Relaxed crystal structures

KNaAl2H8 (R-3), relaxed in r2SCAN:
{"group": "R-3", "cell": {"a": 5.132, "c": 22.787}, "sites": [["K", "3a", 0, 0, 0], ["Na", "3b", 0, 0, 0.5], ["Al", "6c", 0, 0, 0.2476], ["H", "6c", 0, 0, 0.3191], ["H", "18f", 0.0152, 0.3091, 0.7735]]}

NaAlH4 (Cmcm), relaxed in r2SCAN:
{"group": "Cmcm", "cell": {"a": 3.532, "b": 10.387, "c": 6.769}, "sites": [["Al", "4a", 0, 0, 0], ["Na", "4c", 0, 0.2776, 0.25], ["H", "4b", 0, 0.5, 0], ["H", "4c", 0, 0.0446, 0.25], ["H", "8f", 0, 0.1568, 0.9439]]}

K3NaAlH6 (P-3m1), relaxed in r2SCAN:
{"group": "P-3m1", "cell": {"a": 5.672, "c": 15.515}, "sites": [["Na", "1a", 0, 0, 0], ["Na", "1b", 0, 0, 0.5], ["Al", "2d", "1/3", "2/3", 0.1533], ["K", "2d", "1/3", "2/3", 0.9231], ["K", "2c", 0, 0, 0.2112], ["K", "2d", "1/3", "2/3", 0.6632], ["H", "6i", 0.187, 0.813, 0.0853], ["H", "6i", 0.4818, 0.5182, 0.2161]]}

K6Na5Al3H18 (Cmmm), relaxed in r2SCAN:
{"group": "Cmmm", "cell": {"a": 15.988, "b": 11.752, "c": 5.602}, "sites": [["Na", "2a", 0, 0, 0], ["Al", "2b", 0.5, 0, 0], ["Al", "4f", 0.25, 0.25, 0.5], ["Na", "4g", 0.2332, 0, 0], ["Na", "4j", 0, 0.2523, 0.5], ["K", "8p", 0.1354, 0.2741, 0], ["K", "4h", 0.3664, 0, 0.5], ["H", "4g", 0.3886, 0, 0], ["H", "8n", 0, 0.3918, 0.2189], ["H", "8q", 0.1392, 0.2627, 0.5], ["H", "16r", 0.2452, 0.1451, 0.2735]]}

K4Na2Al2H11 (P4mm), relaxed in r2SCAN:
{"group": "P4mm", "cell": {"a": 8.093, "c": 8.064}, "sites": [["Al", "1a", 0, 0, 0.05], ["Al", "1b", 0.5, 0.5, 0.0045], ["Al", "2c", 0.5, 0, 0.5066], ["Na", "1a", 0, 0, 0.4586], ["Na", "1b", 0.5, 0.5, 0.5073], ["Na", "2c", 0.5, 0, 0.0034], ["K", "4d", 0.258, 0.258, 0.257], ["K", "4d", 0.253, 0.253, 0.7527], ["H", "4e", 0.2095, 0, -0.0193], ["H", "4f", 0.282, 0.5, 0.0054], ["H", "1b", 0.5, 0.5, 0.2237], ["H", "1b", 0.5, 0.5, 0.7863], ["H", "4e", 0.2814, 0, 0.5086], ["H", "4f", 0.2195, 0.5, 0.5053], ["H", "2c", 0.5, 0, 0.287], ["H", "2c", 0.5, 0, 0.7241]]}

K4Na2Al2H11 (P4mm), relaxed in r2SCAN:
{"group": "P4mm", "cell": {"a": 5.731, "c": 16.085}, "sites": [["Al", "1a", 0, 0, 0.022], ["Al", "1b", 0.5, 0.5, 0.2527], ["Al", "1a", 0, 0, 0.4996], ["Al", "1b", 0.5, 0.5, 0.7511], ["Na", "1b", 0.5, 0.5, 0.0006], ["Na", "1a", 0, 0, 0.2434], ["Na", "1b", 0.5, 0.5, 0.4998], ["Na", "1a", 0, 0, 0.7443], ["K", "2c", 0.5, 0, 0.1309], ["K", "2c", 0.5, 0, 0.3747], ["K", "2c", 0.5, 0, 0.6237], ["K", "2c", 0.5, 0, 0.8754], ["H", "4d", 0.2088, 0.2088, 0.9878], ["H", "4d", 0.2825, 0.2825, 0.2528], ["H", "4d", 0.2184, 0.2184, 0.5012], ["H", "4d", 0.2798, 0.2798, 0.7513], ["H", "1b", 0.5, 0.5, 0.1419], ["H", "1b", 0.5, 0.5, 0.3624], ["H", "1a", 0, 0, 0.3906], ["H", "1a", 0, 0, 0.6094], ["H", "1b", 0.5, 0.5, 0.642], ["H", "1b", 0.5, 0.5, 0.8591]]}

K10Na5Al5H26 (Imm2), relaxed in r2SCAN:
{"group": "Imm2", "cell": {"a": 5.72, "b": 40.459, "c": 5.743}, "sites": [["Al", "2a", 0, 0, 0], ["Al", "4d", 0, 0.2004, 0.0027], ["Al", "4d", 0, 0.3981, 0.0006], ["Na", "4d", 0, 0.0998, 0.0065], ["Na", "4d", 0, 0.2994, 0.0027], ["Na", "2b", 0, 0.5, 0.0181], ["K", "4d", 0, 0.0543, 0.5122], ["K", "4d", 0, 0.1512, 0.5033], ["K", "4d", 0, 0.25, 0.5027], ["K", "4d", 0, 0.3488, 0.5021], ["K", "4d", 0, 0.4455, 0.4964], ["H", "4c", 0.2162, 0, 0.7901], ["H", "4d", 0, 0.1568, 0.0024], ["H", "4d", 0, 0.2439, 0.0028], ["H", "4d", 0, 0.3547, 0.004], ["H", "4d", 0, 0.4427, -0.0044], ["H", "8e", 0.2186, 0.2004, 0.2207], ["H", "8e", 0.2186, 0.2005, 0.7847], ["H", "8e", 0.2177, 0.3986, 0.2192], ["H", "8e", 0.2179, 0.398, 0.7845]]}

K2NaAlH5 (Pmm2), relaxed in r2SCAN:
{"group": "Pmm2", "cell": {"a": 11.427, "b": 8.111, "c": 5.752}, "sites": [["Al", "1a", 0, 0, 0.0042], ["Al", "1c", 0.5, 0, 0], ["Al", "2f", 0.2532, 0.5, 0.5003], ["Na", "1b", 0, 0.5, 0.014], ["Na", "1d", 0.5, 0.5, 0.0004], ["Na", "2e", 0.2454, 0, 0.5065], ["K", "4i", 0.2569, 0.2585, -0.0021], ["K", "2g", 0, 0.2689, 0.5173], ["K", "2h", 0.5, 0.2477, 0.4997], ["H", "2e", 0.1082, 0, 0.7942], ["H", "2e", 0.3888, 0, 0.2178], ["H", "2e", 0.3905, 0, 0.7828], ["H", "2h", 0.5, 0.2174, 0.0014], ["H", "2f", 0.1444, 0.5, 0.2866], ["H", "2f", 0.1453, 0.5, 0.721], ["H", "2f", 0.3624, 0.5, 0.2825], ["H", "2f", 0.3629, 0.5, 0.7173], ["H", "4i", 0.2533, 0.2805, 0.4999]]}

K2NaAlH5 (Cm), relaxed in r2SCAN:
{"group": "Cm", "cell": {"a": 8.148, "b": 8.068, "c": 16.281, "beta": 90.34}, "sites": [["Al", "2a", 0, 0, 0], ["Al", "2a", 0.4911, 0, 0.2538], ["Al", "2a", -0.0072, 0, 0.5007], ["Al", "2a", 0.4967, 0, 0.7466], ["Na", "2a", 0.4864, 0, 0.001], ["Na", "2a", -0.0118, 0, 0.2561], ["Na", "2a", 0.4929, 0, 0.5009], ["Na", "2a", -0.0057, 0, 0.7484], ["K", "4b", 0.2395, 0.2455, 0.1336], ["K", "4b", 0.2414, 0.2497, 0.3781], ["K", "4b", 0.2443, 0.2497, 0.624], ["K", "4b", 0.2462, 0.2461, 0.8669], ["H", "2a", 0.2103, 0, -0.004], ["H", "2a", 0.9855, 0, 0.8936], ["H", "2a", 0.2711, 0, 0.253], ["H", "2a", 0.7096, 0, 0.2546], ["H", "4b", 0.4905, 0.2199, 0.2541], ["H", "2a", 0.4909, 0, 0.1463], ["H", "2a", 0.4906, 0, 0.3617], ["H", "2a", 0.2106, 0, 0.5001], ["H", "2a", 0.775, 0, 0.5002], ["H", "4b", -0.0072, 0.219, 0.5001], ["H", "2a", -0.0084, 0, 0.3924], ["H", "2a", -0.0057, 0, 0.6086], ["H", "2a", 0.2777, 0, 0.7471], ["H", "2a", 0.7145, 0, 0.7454], ["H", "4b", 0.4962, 0.219, 0.7458], ["H", "2a", 0.4935, 0, 0.6383], ["H", "2a", 0.5004, 0, 0.855]]}

K2NaAlH5 (Cm), relaxed in r2SCAN:
{"group": "Cm", "cell": {"a": 9.857, "b": 5.769, "c": 19.159, "beta": 101.67}, "sites": [["Al", "2a", 0, 0, 0], ["Al", "2a", 0.7201, 0, 0.2539], ["Al", "2a", 0.4828, 0, 0.5014], ["Al", "2a", 0.2458, 0, 0.7482], ["Na", "2a", 0.3229, 0, 0.1253], ["Na", "2a", 0.1013, 0, 0.3792], ["Na", "2a", 0.8641, 0, 0.6244], ["Na", "2a", 0.6331, 0, 0.8805], ["K", "2a", 0.0325, 0, 0.1984], ["K", "2a", 0.7917, 0, 0.4397], ["K", "2a", 0.5555, 0, 0.6883], ["K", "2a", 0.3065, 0, 0.9276], ["K", "2a", 0.9358, 0, 0.8071], ["K", "2a", 0.6593, 0, 0.0691], ["K", "2a", 0.4106, 0, 0.3155], ["K", "2a", 0.1737, 0, 0.5635], ["H", "4b", 0.0482, 0.2145, 0.9467], ["H", "2a", 0.8859, 0, 0.3102], ["H", "2a", 0.5528, 0, 0.1965], ["H", "4b", 0.6656, 0.2172, 0.3076], ["H", "4b", 0.7754, 0.216, 0.2006], ["H", "2a", 0.6498, 0, 0.5557], ["H", "2a", 0.3156, 0, 0.4466], ["H", "4b", 0.4303, 0.2173, 0.5553], ["H", "4b", 0.535, 0.217, 0.4471], ["H", "2a", 0.4131, 0, 0.803], ["H", "2a", 0.0787, 0, 0.6934], ["H", "4b", 0.1929, 0.2176, 0.8028], ["H", "4b", 0.2977, 0.2174, 0.6939]]}

K2NaAlH5 (Amm2), relaxed in r2SCAN:
{"group": "Amm2", "cell": {"a": 8.106, "b": 11.441, "c": 11.509}, "sites": [["Al", "2a", 0, 0, 0.0004], ["Al", "2a", 0, 0, 0.5], ["Al", "4e", 0.5, 0.2504, 0.2495], ["Na", "2b", 0.5, 0, 0.0023], ["Na", "2b", 0.5, 0, 0.5027], ["Na", "4d", 0, 0.2516, 0.2538], ["K", "8f", 0.2583, 0.2551, -0.0012], ["K", "4c", 0.2626, 0, 0.2595], ["K", "4c", 0.2543, 0, 0.7468], ["H", "4d", 0, 0.1082, 0.8957], ["H", "4d", 0, 0.1108, 0.6083], ["H", "4d", 0, 0.109, 0.3909], ["H", "4c", 0.2178, 0, 0.5006], ["H", "8f", 0.2805, 0.2493, 0.2492], ["H", "4e", 0.5, 0.142, 0.1427], ["H", "4e", 0.5, 0.1406, 0.3604], ["H", "4e", 0.5, 0.3601, 0.1402], ["H", "4e", 0.5, 0.3585, 0.3573]]}

K2NaAlH5 (C2), relaxed in r2SCAN:
{"group": "C2", "cell": {"a": 9.83, "b": 5.785, "c": 19.1, "beta": 100.71}, "sites": [["Al", "2a", 0, 0.0123, 0], ["Al", "2b", 0, 0.5, 0.5], ["Al", "4c", 0.7452, 0.0001, 0.2529], ["Na", "4c", 0.3557, 0.9885, 0.1216], ["Na", "4c", 0.1227, -0.0002, 0.3776], ["K", "4c", 0.0588, 0.0026, 0.1966], ["K", "4c", 0.811, -0.0001, 0.4381], ["K", "4c", 0.6861, 0.9957, 0.0709], ["K", "4c", 0.4337, 0.0004, 0.3134], ["H", "4c", 0.9311, 0.2219, 0.0479], ["H", "4c", 0.9102, -0.0007, 0.3082], ["H", "4c", 0.5791, 0.0012, 0.1971], ["H", "4c", 0.6906, 0.2163, 0.3072], ["H", "4c", 0.6905, 0.7823, 0.3066], ["H", "4c", 0.801, 0.2164, 0.1992], ["H", "4c", 0.8012, 0.7841, 0.1981], ["H", "4c", 0.6656, 0, 0.5544], ["H", "4c", 0.4458, 0.2168, 0.5541], ["H", "4c", 0.4458, 0.7832, 0.5541]]}

K2NaAlH5 (C2/m), relaxed in r2SCAN:
{"group": "C2/m", "cell": {"a": 9.875, "b": 5.767, "c": 38.312, "beta": 101.67}, "sites": [["Al", "4i", 0.3372, 0, 0.0653], ["Al", "4i", 0.0926, 0, 0.1914], ["Al", "4i", 0.8558, 0, 0.3148], ["Al", "4i", 0.6186, 0, 0.4383], ["Na", "2a", 0, 0, 0], ["Na", "4i", 0.707, 0, 0.1265], ["Na", "4i", 0.4745, 0, 0.2535], ["Na", "4i", 0.2372, 0, 0.3766], ["Na", "2c", 0, 0, 0.5], ["K", "4i", 0.4026, 0, 0.162], ["K", "4i", 0.6787, 0, 0.0342], ["K", "4i", 0.165, 0, 0.284], ["K", "4i", 0.0316, 0, 0.101], ["K", "4i", 0.9279, 0, 0.4074], ["K", "4i", 0.7832, 0, 0.2217], ["K", "4i", 0.3094, 0, 0.4692], ["K", "4i", 0.5466, 0, 0.3458], ["H", "8j", 0.2863, 0.2143, 0.0919], ["H", "4i", 0.2597, 0, 0.2187], ["H", "4i", 0.9256, 0, 0.164], ["H", "8j", 0.0409, 0.2176, 0.2185], ["H", "8j", 0.1453, 0.2174, 0.1641], ["H", "4i", 0.0229, 0, 0.342], ["H", "4i", 0.6887, 0, 0.2877], ["H", "8j", 0.8039, 0.2173, 0.342], ["H", "8j", 0.9077, 0.2173, 0.2877], ["H", "4i", 0.7857, 0, 0.4655], ["H", "4i", 0.4516, 0, 0.4111], ["H", "8j", 0.5667, 0.2173, 0.4654], ["H", "8j", 0.6706, 0.2173, 0.4112]]}
